Relaxed structures from a DFT study of the etch step F2(g) → F (on 1 S) + F (on 3 Mo) (F2 breaking its F-F bond) on monolayer MoS2, with one top S in 16 missing

They can include metastable forms, forms that only their symmetry keeps from distorting, and reference structures, such as a clean host or a free molecule. Many lattices were held, and may come from another functional. Learned potentials proposed many of the starting structures, and made any amorphous part.

A slab (2 F, 16 Mo and 31 S atoms), relaxed in r2SCAN+rVV10 with the first atom held:
49
Lattice="12.6927 0 0 -6.3464 10.9922 0 0 0 20" pbc="T T F"
S 1.587 0.916 6.052
S 11.09 0.907 6.038
S 9.507 3.682 6.047
S 4.763 6.416 6.041
S 7.906 6.415 6.034
S -3.188 9.202 6.049
S 6.331 9.183 6.023
S 4.753 0.924 6.064
S 7.912 0.919 6.057
S -0.013 3.67 6.063
S 3.162 3.676 6.063
S 6.333 3.671 6.063
S -1.599 6.432 6.058
S 1.58 6.431 6.066
S -0.01 9.18 6.071
S 3.169 9.203 6.059
Mo -0.024 1.809 7.615
Mo 3.163 1.838 7.615
Mo 6.336 1.843 7.618
Mo 9.52 1.838 7.579
Mo -1.605 4.592 7.61
Mo 1.577 4.59 7.618
Mo 4.751 4.597 7.617
Mo 7.921 4.595 7.609
Mo -0.012 7.349 7.618
Mo 6.34 7.344 7.566
Mo -3.206 7.356 7.595
Mo 3.187 7.358 7.604
Mo -4.781 10.087 7.585
Mo -1.603 10.09 7.627
Mo 1.58 10.093 7.628
Mo 4.764 10.104 7.602
F 6.352 9.122 8.778
S 7.9 6.45 9.148
S 1.563 0.898 9.157
S 4.747 0.93 9.181
S 7.945 0.938 9.171
S 11.137 0.873 9.208
S -0.019 3.661 9.163
S 3.159 3.673 9.172
S 6.339 3.678 9.17
S 9.515 3.658 9.16
S -1.616 6.433 9.158
S 1.592 6.435 9.163
S 4.778 6.457 9.152
S -3.227 9.179 9.16
S -0.011 9.174 9.18
S 3.205 9.187 9.166
F 6.007 10.863 10.571
